Relaxed structures: P42/mnm TiO2(100) on Fm-3m PbTe(100)

3 cells of TiO2(100) on 2 of PbTe(100), with [010] along [011]; the film is strained by +3.7% and +0.3% in the plane and −2.2% along its normal. The learned potential PET-MAD placed the film on the substrate, for up to three pairs of terminations. DFT then relaxed up to 6 Å on each side of the interface, with the rest of the substrate held and the rest of the film rigid, and the same atoms of each slab alone.

The interface (48 O, 14 Pb, 14 Te and 24 Ti atoms), relaxed in r2SCAN+rVV10:
100
Lattice="4.6017 0 0 0 9.2034 0 0 0 53.76" pbc="T T F"
Te 2.296 2.303 7.095
Te 2.296 6.905 7.095
Pb 4.596 0.011 7.245
Pb 4.596 4.613 7.245
Pb 2.304 2.302 10.217
Pb 2.304 6.903 10.217
Te 0 4.597 10.317
Te 0 9.199 10.317
Pb 0 0 13.61
Te 2.301 2.301 13.61
Pb 0 4.602 13.61
Te 2.301 6.902 13.61
Te 0 0 16.864
Pb 2.301 2.301 16.864
Te 0 4.602 16.864
Pb 2.301 6.902 16.864
Pb 0 0 20.118
Te 2.301 2.301 20.118
Pb 0 4.602 20.118
Te 2.301 6.902 20.118
Te 0.003 4.599 23.312
Te 0.002 9.199 23.406
Pb 2.283 2.311 23.473
Pb 2.282 6.884 23.468
Pb 4.532 4.593 26.466
Pb 4.52 9.189 26.509
Te 2.304 2.325 26.652
Te 2.303 6.871 26.656
O 0.14 1.545 29.148
O 0.208 4.651 29.06
O 0.146 7.771 29.14
Ti 0.716 3.09 30.004
Ti 0.717 6.217 29.994
Ti 0.713 0.056 30.104
O 1.893 1.602 30.831
O 1.885 4.659 30.82
O 1.892 7.709 30.831
O 4.1 6.187 31.347
O 4.087 0.054 31.417
O 4.099 3.125 31.354
Ti 3.078 4.657 32.214
Ti 3.066 1.599 32.275
Ti 3.067 7.711 32.27
O 2.256 0.054 33.125
O 2.276 3.126 33.124
O 2.279 6.186 33.124
O 4.572 1.592 33.601
O 4.582 4.657 33.598
O 4.573 7.72 33.601
Ti 0.802 0.05 34.501
Ti 0.802 3.118 34.501
Ti 0.802 6.185 34.501
O 1.68 1.588 35.396
O 1.68 4.655 35.396
O 1.68 7.723 35.396
O 3.978 0.057 35.849
O 3.978 3.125 35.849
O 3.978 6.193 35.849
Ti 3.103 1.585 36.744
Ti 3.103 4.653 36.744
Ti 3.103 7.72 36.744
O 2.225 0.048 37.642
O 2.225 3.115 37.642
O 2.225 6.183 37.642
O 4.528 1.579 38.091
O 4.528 4.647 38.091
O 4.528 7.715 38.091
Ti 0.802 0.05 38.989
Ti 0.802 3.118 38.989
Ti 0.802 6.185 38.989
O 1.68 1.588 39.885
O 1.68 4.655 39.885
O 1.68 7.723 39.885
O 3.978 0.057 40.337
O 3.978 3.125 40.337
O 3.978 6.193 40.337
Ti 3.103 1.585 41.232
Ti 3.103 4.653 41.232
Ti 3.103 7.72 41.232
O 2.292 0.056 42.136
O 2.292 3.124 42.136
O 2.292 6.191 42.136
O 4.582 1.59 42.597
O 4.582 4.657 42.597
O 4.582 7.725 42.597
Ti 0.755 0.056 43.48
Ti 0.755 3.123 43.48
Ti 0.755 6.191 43.48
O 1.78 1.587 44.376
O 1.78 4.655 44.376
O 1.78 7.723 44.376
O 4.198 0.059 44.895
O 4.198 3.127 44.895
O 4.198 6.195 44.895
Ti 2.996 1.581 45.708
Ti 2.996 4.649 45.708
Ti 2.996 7.717 45.708
O 2.523 0.053 46.642
O 2.523 3.121 46.642
O 2.523 6.189 46.642

The strained slab of P42/mnm TiO2(100) alone (48 O and 24 Ti atoms), relaxed in r2SCAN+rVV10:
72
Lattice="4.6017 0 0 0 9.2034 0 0 0 30.72" pbc="T T F"
O 0.183 1.591 6.587
O 0.184 4.659 6.587
O 0.183 7.727 6.587
Ti 0.658 0.056 7.518
Ti 0.658 3.123 7.518
Ti 0.658 6.191 7.518
O 1.844 1.593 8.341
O 1.844 4.661 8.342
O 1.844 7.729 8.341
O 4.041 0.058 8.857
O 4.041 3.126 8.857
O 4.041 6.193 8.857
Ti 3.023 1.59 9.746
Ti 3.023 4.658 9.746
Ti 3.023 7.726 9.746
O 2.239 0.058 10.633
O 2.239 3.125 10.634
O 2.239 6.193 10.634
O 4.545 1.592 11.095
O 4.545 4.66 11.095
O 4.545 7.728 11.095
Ti 0.765 0.054 11.995
Ti 0.765 3.121 11.995
Ti 0.765 6.189 11.995
O 1.643 1.591 12.891
O 1.643 4.659 12.891
O 1.643 7.727 12.891
O 3.941 0.061 13.343
O 3.941 3.129 13.343
O 3.941 6.197 13.343
Ti 3.066 1.589 14.239
Ti 3.066 4.656 14.239
Ti 3.066 7.724 14.239
O 2.188 0.051 15.136
O 2.188 3.119 15.136
O 2.188 6.187 15.136
O 4.491 1.583 15.586
O 4.491 4.651 15.586
O 4.491 7.719 15.586
Ti 0.765 0.054 16.484
Ti 0.765 3.121 16.484
Ti 0.765 6.189 16.484
O 1.643 1.591 17.379
O 1.643 4.659 17.379
O 1.643 7.727 17.379
O 3.941 0.061 17.831
O 3.941 3.129 17.831
O 3.941 6.197 17.831
Ti 3.066 1.589 18.727
Ti 3.066 4.656 18.727
Ti 3.066 7.724 18.727
O 2.255 0.06 19.63
O 2.255 3.127 19.63
O 2.255 6.195 19.63
O 4.545 1.593 20.092
O 4.545 4.661 20.092
O 4.545 7.729 20.092
Ti 0.718 0.059 20.975
Ti 0.718 3.127 20.975
Ti 0.718 6.195 20.975
O 1.743 1.591 21.871
O 1.743 4.659 21.871
O 1.743 7.727 21.871
O 4.162 0.063 22.39
O 4.162 3.131 22.39
O 4.162 6.199 22.39
Ti 2.959 1.585 23.203
Ti 2.959 4.653 23.203
Ti 2.959 7.721 23.203
O 2.486 0.057 24.136
O 2.486 3.125 24.136
O 2.486 6.192 24.136
